Relaxed structures from a DFT study of these cases:
- tetraisopropoxohafnium adsorbed on a full inhibitor layer of acetylacetone (enol) (bound by Hacac → C5H7O2* + ½ H2; 2.7 per nm²) on bare Cu(111)
- the reaction Hf(OiPr)4 → Hf(OiPr)3* + OiPr* (Hf(OiPr)4 = tetraisopropoxohafnium) at a full inhibitor layer of acetylacetone (enol) (bound by Hacac → C5H7O2* + ½ H2; 2.7 per nm²) on bare Cu(111)
- the reaction [C5H7O2]* + Hf(OiPr)4 → OiPr* + [C5H7O2]Hf(OiPr)3* (Hf(OiPr)4 = tetraisopropoxohafnium) at a full inhibitor layer of acetylacetone (enol) (bound by Hacac → C5H7O2* + ½ H2; 2.7 per nm²) on bare Cu(111)
- the reaction Hf(OiPr)4 → C12H27HfO4* + H* (by C-H scission; Hf(OiPr)4 = tetraisopropoxohafnium) at a full inhibitor layer of acetylacetone (enol) (bound by Hacac → C5H7O2* + ½ H2; 2.7 per nm²) on bare Cu(111)
- tetraisopropoxohafnium adsorbed on a full inhibitor layer of acetylacetone (enol) (bound by Hacac → C5H7O2* + ½ H2; 2.7 per nm²), less one molecule per cell, on bare Cu(111)
- the reaction Hf(OiPr)4 → Hf(OiPr)3* + OiPr* (Hf(OiPr)4 = tetraisopropoxohafnium) at a full inhibitor layer of acetylacetone (enol) (bound by Hacac → C5H7O2* + ½ H2; 2.7 per nm²), less one molecule per cell, on bare Cu(111)

They can include metastable forms and reference structures, such as a clean host or a free molecule. Learned potentials proposed many of the starting structures, and made any amorphous part.

A slab (C32Cu108H56HfO12), relaxed in r2SCAN+rVV10 with the first 54 atoms held:
209
Lattice="13.0813 0 0 -6.5407 11.3288 0 0 0 30" pbc="T T F"
Cu 2.907 0 6
Cu 7.267 0 6
Cu 11.628 0 6
Cu 0.727 1.259 6
Cu 5.087 1.259 6
Cu 9.448 1.259 6
Cu -1.454 2.518 6
Cu 2.907 2.518 6
Cu 7.267 2.518 6
Cu 0.727 3.776 6
Cu 5.087 3.776 6
Cu 9.448 3.776 6
Cu -1.454 5.035 6
Cu 2.907 5.035 6
Cu 7.267 5.035 6
Cu -3.634 6.294 6
Cu 0.727 6.294 6
Cu 5.087 6.294 6
Cu -1.454 7.553 6
Cu 2.907 7.553 6
Cu 7.267 7.553 6
Cu -3.634 8.811 6
Cu 0.727 8.811 6
Cu 5.087 8.811 6
Cu -5.814 10.07 6
Cu -1.453 10.07 6
Cu 2.907 10.07 6
Cu 1.454 0 8.056
Cu 5.814 0 8.056
Cu 10.174 0 8.056
Cu -0.727 1.259 8.056
Cu 3.634 1.259 8.056
Cu 7.994 1.259 8.056
Cu 1.454 2.518 8.056
Cu 5.814 2.518 8.056
Cu 10.174 2.518 8.056
Cu -0.727 3.776 8.056
Cu 3.634 3.776 8.056
Cu 7.994 3.776 8.056
Cu -2.907 5.035 8.056
Cu 1.454 5.035 8.056
Cu 5.814 5.035 8.056
Cu -0.727 6.294 8.056
Cu 3.634 6.294 8.056
Cu 7.994 6.294 8.056
Cu -2.907 7.553 8.056
Cu 1.454 7.553 8.056
Cu 5.814 7.553 8.056
Cu -5.087 8.811 8.056
Cu -0.727 8.811 8.056
Cu 3.634 8.811 8.056
Cu -2.907 10.07 8.056
Cu 1.454 10.07 8.056
Cu 5.814 10.07 8.056
Cu 2.158 1.236 10.105
Cu 6.532 1.248 10.091
Cu 10.916 1.244 10.132
Cu -0.017 2.499 10.129
Cu 4.37 2.499 10.099
Cu 8.705 2.501 10.082
Cu 2.165 3.76 10.08
Cu 6.532 3.772 10.129
Cu 10.899 3.767 10.086
Cu -0.012 5.019 10.099
Cu 4.351 5.002 10.084
Cu 8.692 5.029 10.105
Cu -2.177 6.263 10.099
Cu 2.169 6.282 10.069
Cu 6.54 6.273 10.118
Cu -0.005 7.54 10.08
Cu 4.354 7.55 10.08
Cu 8.714 7.558 10.101
Cu -2.202 8.799 10.095
Cu 2.182 8.814 10.118
Cu 6.527 8.811 10.104
Cu -0.009 10.048 10.069
Cu -4.375 10.057 10.119
Cu -2.18 11.324 10.112
Cu 2.185 11.297 10.093
Cu 4.353 10.066 10.156
Cu 6.525 11.306 10.154
Cu 2.949 0.01 12.127
Cu 9.391 1.243 12.081
Cu 2.895 2.519 12.102
Cu 7.298 2.48 12.122
Cu 0.765 3.788 12.125
Cu 5.028 3.803 12.14
Cu 9.4 3.766 12.065
Cu 2.878 5.028 12.113
Cu -3.626 6.289 12.098
Cu 0.731 6.296 12.114
Cu 5.025 6.251 12.074
Cu -1.443 7.542 12.119
Cu 2.869 7.511 12.114
Cu 7.287 7.499 12.101
Cu 5.024 8.716 12.134
Cu 0.708 8.779 12.127
Cu -1.419 10.035 12.106
Cu 0.72 11.268 12.087
Cu 5.074 1.201 12.165
Cu 0.785 1.29 12.173
Cu 11.551 2.509 12.162
Cu -1.445 5.085 12.163
Cu -3.583 8.77 12.179
Cu -5.778 10.042 12.155
Cu 2.844 10.018 12.248
Cu 5.036 11.312 12.217
Cu 7.259 5.019 12.251
O -1.405 3.783 13.648
O 5.837 2.453 13.672
O 6.415 8.705 13.673
O -0.116 0.455 13.768
O -4.145 9.786 13.923
O 3.925 10.614 13.976
H 9.834 4.466 14.308
O 7.059 4.998 14.274
H 10.072 1.998 14.709
C -2.315 4.028 14.723
H 6.213 0.103 14.826
H 3.941 4.794 14.752
H 2.401 6.608 14.752
H 1.101 8.596 14.771
C 6.149 2.219 14.912
C 6.561 8.391 14.915
C -0.134 0.424 15.048
H 2.973 3.342 15.009
H -0.529 7.996 15.034
H -1.534 5.991 15.143
C -4.221 9.308 15.106
H 4.652 0.765 15.25
H 1.929 0.896 15.228
H 5.459 6.627 15.209
H 4.477 8.079 15.168
C 4.145 10.74 15.225
C 5.726 0.884 15.425
C 10.431 2.74 15.43
C 7.232 4.43 15.384
H -2.139 9.621 15.384
C 3.404 4.218 15.507
C 5.416 7.67 15.542
C 0.414 8.238 15.538
C 7.734 8.651 15.62
C 0.992 1.113 15.747
H 0.825 2.195 15.68
C 6.822 3.116 15.72
C -1.666 5.032 15.651
C 1.93 6.249 15.66
H 2.103 10.889 15.774
C 5.355 11.189 15.772
H 11.315 2.352 15.935
H -0.68 4.648 15.926
H 8.546 5.984 16.037
C -3.03 9.504 15.998
H 2.831 9.333 16.146
H 9.65 2.895 16.177
C 2.314 4.999 16.162
C 0.906 7.007 16.225
C 3.01 10.412 16.15
H 4.099 3.852 16.266
H 0.206 9.022 16.269
H 5.95 0.74 16.482
C 7.88 5.242 16.477
H -2.253 5.186 16.56
H 5.438 7.702 16.631
H -3.159 10.417 16.588
H 7.033 2.79 16.731
H 7.774 8.334 16.654
H -2.9 8.676 16.697
H 1.058 0.852 16.803
H 5.423 11.236 16.851
H 7.103 5.779 17.032
O 1.757 4.452 17.171
H 8.419 4.619 17.191
H 3.202 10.731 17.174
O 0.303 6.702 17.315
H -2.858 6.783 18.144
H 10.602 1.766 18.154
O -0.362 3.337 18.715
H 10.091 3.359 18.732
Hf 0.441 5.119 18.729
H -1.044 8.511 18.693
C 10.528 2.405 19.037
H 3.771 4.933 18.985
H -0.373 0.709 19.097
C -3.115 6.77 19.207
H 2.722 2.72 19.332
H 9.545 5.792 19.449
H -3.877 7.53 19.39
C -1.175 2.631 19.635
H 9.862 1.93 19.761
O -0.899 6.056 19.767
C -1.297 8.424 19.752
O 1.967 5.195 19.92
C -0.497 1.319 19.995
C 3.292 4.706 19.951
C -1.863 7.038 20.033
H -2.022 9.199 20.01
H 4.3 2.798 20.14
C 3.283 3.198 20.138
H -0.39 8.587 20.336
H 0.49 1.503 20.422
H -1.289 3.234 20.549
H 11.99 0.756 20.719
H 4.026 6.497 20.898
H 2.81 2.945 21.089
H 5.096 5.095 21.079
C 4.054 5.419 21.054
H -2.125 6.973 21.099
H 3.598 5.202 22.021

A slab (C32Cu108H56HfO12), relaxed in r2SCAN+rVV10 with the first 54 atoms held:
209
Lattice="13.0813 0 0 -6.5407 11.3288 0 0 0 30" pbc="T T F"
Cu 2.907 0 6
Cu 7.267 0 6
Cu 11.628 0 6
Cu 0.727 1.259 6
Cu 5.087 1.259 6
Cu 9.448 1.259 6
Cu -1.454 2.518 6
Cu 2.907 2.518 6
Cu 7.267 2.518 6
Cu 0.727 3.776 6
Cu 5.087 3.776 6
Cu 9.448 3.776 6
Cu -1.454 5.035 6
Cu 2.907 5.035 6
Cu 7.267 5.035 6
Cu -3.634 6.294 6
Cu 0.727 6.294 6
Cu 5.087 6.294 6
Cu -1.454 7.553 6
Cu 2.907 7.553 6
Cu 7.267 7.553 6
Cu -3.634 8.811 6
Cu 0.727 8.811 6
Cu 5.087 8.811 6
Cu -5.814 10.07 6
Cu -1.453 10.07 6
Cu 2.907 10.07 6
Cu 1.454 0 8.056
Cu 5.814 0 8.056
Cu 10.174 0 8.056
Cu -0.727 1.259 8.056
Cu 3.634 1.259 8.056
Cu 7.994 1.259 8.056
Cu 1.454 2.518 8.056
Cu 5.814 2.518 8.056
Cu 10.174 2.518 8.056
Cu -0.727 3.776 8.056
Cu 3.634 3.776 8.056
Cu 7.994 3.776 8.056
Cu -2.907 5.035 8.056
Cu 1.454 5.035 8.056
Cu 5.814 5.035 8.056
Cu -0.727 6.294 8.056
Cu 3.634 6.294 8.056
Cu 7.994 6.294 8.056
Cu -2.907 7.553 8.056
Cu 1.454 7.553 8.056
Cu 5.814 7.553 8.056
Cu -5.087 8.811 8.056
Cu -0.727 8.811 8.056
Cu 3.634 8.811 8.056
Cu -2.907 10.07 8.056
Cu 1.454 10.07 8.056
Cu 5.814 10.07 8.056
Cu 2.158 1.241 10.099
Cu 6.533 1.248 10.084
Cu 10.907 1.23 10.093
Cu 0.005 2.498 10.094
Cu 4.366 2.5 10.097
Cu 8.714 2.518 10.107
Cu 2.177 3.767 10.072
Cu 6.537 3.771 10.134
Cu 10.887 3.778 10.08
Cu -0.019 5.025 10.105
Cu 4.351 5.005 10.088
Cu 8.698 5.025 10.147
Cu -2.198 6.274 10.094
Cu 2.172 6.283 10.069
Cu 6.544 6.27 10.126
Cu -0.004 7.537 10.078
Cu 4.357 7.55 10.08
Cu -2.213 8.799 10.113
Cu 2.185 8.816 10.116
Cu 6.531 8.803 10.092
Cu -0.012 10.046 10.069
Cu -4.373 10.051 10.113
Cu -2.178 11.323 10.099
Cu 2.179 11.298 10.085
Cu 6.529 11.31 10.145
Cu 8.723 7.545 10.156
Cu 4.357 10.067 10.156
Cu 2.929 0.014 12.096
Cu 5.061 1.196 12.146
Cu 9.428 1.229 12.073
Cu -1.443 2.512 12.052
Cu 2.877 2.521 12.1
Cu 7.307 2.453 12.12
Cu 0.742 3.773 12.116
Cu 5.005 3.802 12.14
Cu -1.373 5.036 12.142
Cu 2.867 5.026 12.119
Cu 0.738 6.288 12.125
Cu 5.013 6.256 12.085
Cu 2.873 7.518 12.113
Cu 7.265 7.491 12.124
Cu -1.424 7.561 12.094
Cu 5.037 8.724 12.121
Cu 0.717 8.781 12.122
Cu -5.777 10.056 12.126
Cu -1.426 10.052 12.11
Cu 0.723 11.268 12.081
Cu 11.612 0.008 12.206
Cu 0.765 1.284 12.198
Cu 9.428 3.669 12.154
Cu -3.642 6.341 12.175
Cu -3.602 8.819 12.249
Cu 2.856 10.026 12.237
Cu 7.215 5.002 12.258
O 10.18 4.971 13.442
O 5.816 2.496 13.617
O 6.458 8.777 13.631
O -0.054 0.41 13.862
O 3.901 10.752 13.931
O -3.869 9.44 14.196
O 7.03 5.098 14.307
H -1.352 3.293 14.671
H 3.693 5.059 14.782
H 2.271 6.95 14.805
H 1.048 8.965 14.795
H 5.876 0.194 14.86
C 5.954 2.32 14.899
C -2.768 4.891 14.866
H -0.613 4.891 14.888
H -0.655 8.532 14.927
C 6.407 8.657 14.92
C -0.33 0.844 15.035
H -2.108 6.915 15.023
C 10.397 0.035 15.054
H 8.286 0.22 15.055
H 1.039 2.443 15.093
H -3.862 6.716 15.14
H 5.039 7.07 15.106
H 4.284 8.654 15.058
H 4.349 0.981 15.169
C -1.442 4.246 15.201
H 9.496 4.254 15.23
C 5.418 1.026 15.41
H 2.988 3.558 15.419
C 6.901 4.586 15.446
C -2.903 6.285 15.432
C -4.305 9.352 15.375
C 5.133 8.102 15.467
C 0.282 8.623 15.492
C 11.497 0.677 15.633
C 1.698 6.561 15.637
C 0.747 1.606 15.738
C 3.254 4.589 15.664
C 9.086 0.026 15.776
H 1.627 0.964 15.838
C 6.498 3.256 15.75
C 7.465 8.978 15.755
C 0.622 7.31 16.113
C 2.055 5.319 16.174
H 2.373 10.358 16.192
H -1.357 4.029 16.269
H 0.113 9.368 16.273
H -2.806 10.57 16.281
H 7.411 6.47 16.353
H 5.566 0.897 16.482
H 4.002 4.539 16.462
H -2.818 6.284 16.523
H -2.567 8.846 16.501
C -3.325 9.635 16.484
H 9.048 0.756 16.584
H 11.355 1.129 16.606
H 5.102 8.107 16.556
H 0.444 1.991 16.711
C 7.164 5.456 16.654
H 6.512 2.992 16.801
H 7.275 8.901 16.818
O 1.42 4.762 17.131
O -0.135 6.941 17.082
H 7.989 5.041 17.241
H 6.286 5.469 17.307
H 10.009 2.918 17.385
H -3.797 9.684 17.464
H 3.369 6.376 18.449
C 9.999 3.035 18.471
O -0.718 3.497 18.519
Hf -0.11 5.358 18.505
H -3.254 7.318 18.467
H 9.766 4.077 18.704
H 11.597 1.638 18.814
H 9.21 2.398 18.88
H -1.293 8.763 18.892
C 11.354 2.681 19.072
H 3.042 3.953 19.159
O -1.736 6.167 19.195
C -2.675 7.187 19.396
C 3.343 6.682 19.499
H 2.905 7.68 19.555
C -1.961 8.493 19.711
O 1.175 5.736 19.886
H 4.369 6.731 19.871
H -2.674 9.306 19.866
C 3.062 4.278 20.202
C 2.518 5.694 20.311
H 8.954 5.839 20.262
C -3.636 6.783 20.505
C 11.344 2.813 20.588
H 4.09 4.229 20.568
H -1.365 8.374 20.619
H 8.677 7.546 20.651
H 2.452 3.589 20.788
H -1.994 3.839 20.866
H 10.613 2.137 21.038
H -0.752 2.58 20.993
H 2.535 6.003 21.365
H -3.091 6.654 21.443

A slab (C20Cu108H28O8), relaxed in r2SCAN+rVV10 with the first 54 atoms held:
164
Lattice="13.0813 0 0 -6.5407 11.3288 0 0 0 25" pbc="T T F"
Cu 2.907 0 6
Cu 7.267 0 6
Cu 11.628 0 6
Cu 0.727 1.259 6
Cu 5.087 1.259 6
Cu 9.448 1.259 6
Cu -1.454 2.518 6
Cu 2.907 2.518 6
Cu 7.267 2.518 6
Cu 0.727 3.776 6
Cu 5.087 3.776 6
Cu 9.448 3.776 6
Cu -1.454 5.035 6
Cu 2.907 5.035 6
Cu 7.267 5.035 6
Cu -3.634 6.294 6
Cu 0.727 6.294 6
Cu 5.087 6.294 6
Cu -1.454 7.553 6
Cu 2.907 7.553 6
Cu 7.267 7.553 6
Cu -3.634 8.811 6
Cu 0.727 8.811 6
Cu 5.087 8.811 6
Cu -5.814 10.07 6
Cu -1.453 10.07 6
Cu 2.907 10.07 6
Cu 1.454 0 8.056
Cu 5.814 0 8.056
Cu 10.174 0 8.056
Cu -0.727 1.259 8.056
Cu 3.634 1.259 8.056
Cu 7.994 1.259 8.056
Cu 1.454 2.518 8.056
Cu 5.814 2.518 8.056
Cu 10.174 2.518 8.056
Cu -0.727 3.776 8.056
Cu 3.634 3.776 8.056
Cu 7.994 3.776 8.056
Cu -2.907 5.035 8.056
Cu 1.454 5.035 8.056
Cu 5.814 5.035 8.056
Cu -0.727 6.294 8.056
Cu 3.634 6.294 8.056
Cu 7.994 6.294 8.056
Cu -2.907 7.553 8.056
Cu 1.454 7.553 8.056
Cu 5.814 7.553 8.056
Cu -5.087 8.811 8.056
Cu -0.727 8.811 8.056
Cu 3.634 8.811 8.056
Cu -2.907 10.07 8.056
Cu 1.454 10.07 8.056
Cu 5.814 10.07 8.056
Cu 2.155 1.236 10.097
Cu 10.904 1.23 10.09
Cu 6.529 1.252 10.096
Cu 0.003 2.506 10.126
Cu 4.366 2.501 10.099
Cu 8.701 2.504 10.081
Cu -2.177 3.781 10.091
Cu 2.154 3.761 10.089
Cu 6.537 3.769 10.122
Cu 4.355 5.002 10.072
Cu 8.698 5.021 10.102
Cu -2.171 6.258 10.098
Cu 2.147 6.286 10.087
Cu 6.545 6.275 10.106
Cu 0.005 7.526 10.103
Cu 4.351 7.549 10.075
Cu -4.355 7.555 10.111
Cu -2.205 8.801 10.1
Cu 2.18 8.818 10.112
Cu 6.531 8.8 10.088
Cu -4.369 10.049 10.109
Cu -0.011 10.049 10.067
Cu 4.356 10.064 10.148
Cu -2.174 11.326 10.105
Cu 2.18 11.305 10.093
Cu 6.522 11.307 10.132
Cu -0.001 5.026 10.195
Cu 9.41 1.267 12.082
Cu 2.902 2.486 12.081
Cu 7.295 2.484 12.127
Cu 11.584 2.513 12.076
Cu 9.435 3.741 12.096
Cu 5.034 3.801 12.132
Cu 2.901 5.034 12.053
Cu 5.038 6.257 12.063
Cu 9.46 6.27 12.091
Cu -1.454 7.546 12.075
Cu 2.891 7.532 12.105
Cu 7.296 7.489 12.101
Cu 5.054 8.721 12.117
Cu 0.704 8.806 12.123
Cu -5.774 10.041 12.113
Cu -1.427 10.046 12.109
Cu -3.606 11.319 12.1
Cu 0.716 11.286 12.09
Cu 11.603 0.011 12.188
Cu 0.765 1.233 12.172
Cu 5.066 1.193 12.178
Cu 0.718 3.726 12.203
Cu -1.491 4.996 12.229
Cu 7.285 5.018 12.204
Cu -3.604 8.777 12.225
Cu 2.837 10.024 12.213
Cu 0.748 6.335 12.261
O 6.508 8.77 13.635
O 5.767 2.477 13.691
O 3.899 10.644 13.844
O -0.133 0.451 13.852
O 1.282 3.754 14.149
O -3.831 9.53 14.144
O 6.977 4.98 14.18
O -1.312 5.027 14.256
C -0.606 6.013 14.617
C 0.822 6.04 14.618
C 1.623 4.864 14.653
H -2.271 7.359 14.698
H 3.725 4.468 14.759
H 5.917 0.171 14.943
C 6.096 2.286 14.932
C 6.54 8.495 14.901
H 5.308 6.799 15.003
H 1.27 6.931 15.043
C 12.725 0.602 15.099
H 4.427 8.32 15.096
C 3.856 11.056 15.054
C 7.436 4.374 15.186
C -1.316 7.205 15.206
H -0.719 8.116 15.15
H 8.397 0.332 15.3
H 9.481 4.884 15.289
C -4.21 9.315 15.328
H 4.47 1.026 15.424
C 2.937 4.897 15.387
C 5.329 7.806 15.437
H 1.706 0.835 15.522
C 5.56 1.027 15.531
H 2.107 9.94 15.55
C 6.926 3.134 15.649
C 11.497 0.287 15.706
H 3.221 5.9 15.699
C 7.623 8.776 15.717
C 2.536 10.926 15.748
H 0.744 2.273 15.776
C 0.75 1.189 15.915
C 8.584 5.013 15.91
H 8.412 6.088 15.996
H -2.255 9.826 16.035
H 2.848 4.259 16.273
H -1.526 6.985 16.259
C -3.254 9.683 16.438
H 5.337 7.727 16.523
H 5.832 0.901 16.578
H 7.243 2.798 16.628
H 11.389 0.528 16.755
H 7.494 8.575 16.773
H 2.6 11.108 16.819
H 8.773 4.571 16.887
H -3.579 10.614 16.91
H 0.653 0.951 16.974
H -3.238 8.915 17.214

A slab (C20Cu108H28O8), relaxed in r2SCAN+rVV10 with the first 54 atoms held:
164
Lattice="13.0813 0 0 -6.5407 11.3288 0 0 0 25" pbc="T T F"
Cu 2.907 0 6
Cu 7.267 0 6
Cu 11.628 0 6
Cu 0.727 1.259 6
Cu 5.087 1.259 6
Cu 9.448 1.259 6
Cu -1.454 2.518 6
Cu 2.907 2.518 6
Cu 7.267 2.518 6
Cu 0.727 3.776 6
Cu 5.087 3.776 6
Cu 9.448 3.776 6
Cu -1.454 5.035 6
Cu 2.907 5.035 6
Cu 7.267 5.035 6
Cu -3.634 6.294 6
Cu 0.727 6.294 6
Cu 5.087 6.294 6
Cu -1.454 7.553 6
Cu 2.907 7.553 6
Cu 7.267 7.553 6
Cu -3.634 8.811 6
Cu 0.727 8.811 6
Cu 5.087 8.811 6
Cu -5.814 10.07 6
Cu -1.453 10.07 6
Cu 2.907 10.07 6
Cu 1.454 0 8.056
Cu 5.814 0 8.056
Cu 10.174 0 8.056
Cu -0.727 1.259 8.056
Cu 3.634 1.259 8.056
Cu 7.994 1.259 8.056
Cu 1.454 2.518 8.056
Cu 5.814 2.518 8.056
Cu 10.174 2.518 8.056
Cu -0.727 3.776 8.056
Cu 3.634 3.776 8.056
Cu 7.994 3.776 8.056
Cu -2.907 5.035 8.056
Cu 1.454 5.035 8.056
Cu 5.814 5.035 8.056
Cu -0.727 6.294 8.056
Cu 3.634 6.294 8.056
Cu 7.994 6.294 8.056
Cu -2.907 7.553 8.056
Cu 1.454 7.553 8.056
Cu 5.814 7.553 8.056
Cu -5.087 8.811 8.056
Cu -0.727 8.811 8.056
Cu 3.634 8.811 8.056
Cu -2.907 10.07 8.056
Cu 1.454 10.07 8.056
Cu 5.814 10.07 8.056
Cu 8.712 0.004 10.095
Cu 13.078 0.004 10.087
Cu 2.147 1.252 10.092
Cu 6.535 1.258 10.096
Cu 10.885 1.258 10.114
Cu -0.02 2.498 10.117
Cu 4.351 2.49 10.066
Cu 8.714 2.519 10.137
Cu 2.186 3.782 10.094
Cu 6.537 3.76 10.075
Cu -0.015 5.035 10.131
Cu 4.354 5.027 10.083
Cu 8.72 5.021 10.112
Cu -2.194 6.264 10.112
Cu 6.542 6.289 10.101
Cu 0.011 7.514 10.103
Cu 4.332 7.546 10.103
Cu 8.72 7.543 10.113
Cu -2.185 8.795 10.105
Cu 2.178 8.79 10.084
Cu 6.54 8.787 10.089
Cu -4.363 10.045 10.091
Cu -0.028 10.053 10.088
Cu 4.349 10.057 10.07
Cu -2.188 11.296 10.095
Cu 10.899 3.746 10.162
Cu 2.177 6.29 10.178
Cu 2.883 0.008 12.092
Cu 5.044 1.222 12.127
Cu 7.174 2.422 12.145
Cu 2.909 2.479 12.096
Cu 5.049 3.722 12.061
Cu 0.757 3.769 12.071
Cu 7.184 5.055 12.086
Cu -3.62 6.315 12.124
Cu 5.074 6.301 12.094
Cu -1.409 7.51 12.081
Cu -3.651 8.835 12.133
Cu 0.712 8.811 12.057
Cu 5.103 8.817 12.11
Cu 2.898 10.065 12.085
Cu 7.258 10.063 12.095
Cu 0.69 11.288 12.114
Cu 5.083 11.252 12.065
Cu 0.755 1.228 12.2
Cu 9.401 1.2 12.159
Cu 11.649 2.458 12.213
Cu 9.445 3.776 12.168
Cu -1.413 5.012 12.208
Cu 2.955 4.997 12.161
Cu 2.947 7.596 12.208
Cu 7.221 7.56 12.173
Cu -1.451 10.073 12.205
Cu 0.732 6.26 12.29
O 7.755 3.763 13.608
O 10.338 4.683 13.903
O 8.428 7.24 13.876
O -2.469 9.051 13.859
O -0.275 1.733 13.964
O 10.025 1.704 13.981
O 3.521 5.361 14.193
O 2.587 8.079 14.172
C 2.343 5.148 14.596
C 1.291 6.123 14.583
C 1.54 7.522 14.619
H 0.368 9.304 14.679
H 2.746 3.07 14.867
C 7.703 3.834 14.898
H -5.356 10.976 14.872
H 4.017 0.091 15.043
C 10.169 0.949 14.994
C -0.431 0.999 15.005
H 1.021 3.487 15.033
H 0.36 5.798 15.026
C 8.221 7.766 15.022
C -2.926 9.351 15.018
H 2.309 10.637 14.965
H 5.608 4.103 15.133
C 10.051 4.612 15.14
H 6.136 2.436 15.2
C 2.041 3.818 15.236
H 6.133 8.06 15.183
H 8.061 0.846 15.335
C 0.523 8.408 15.287
H -0.434 7.911 15.44
C 8.954 0.249 15.522
C 6.401 3.45 15.52
H 6.64 6.411 15.507
C 0.814 0.4 15.581
C 11.417 0.676 15.574
C -3.996 8.69 15.632
H 1.594 1.157 15.67
C 8.792 4.242 15.653
C 6.907 7.455 15.676
C -2.315 10.55 15.68
H -1.229 10.453 15.717
H -1.081 4.299 15.906
H -1.615 5.984 15.92
C -1.934 4.955 16.102
H 2.165 3.915 16.321
H 0.924 8.727 16.255
H 11.428 0.036 16.447
H -5.898 11.245 16.542
H 9.044 0.005 16.581
H 6.425 3.503 16.607
H -4.292 9.053 16.608
H 8.675 4.256 16.729
H 6.905 7.685 16.741
H -2.709 10.728 16.68
H -2.239 4.852 17.141
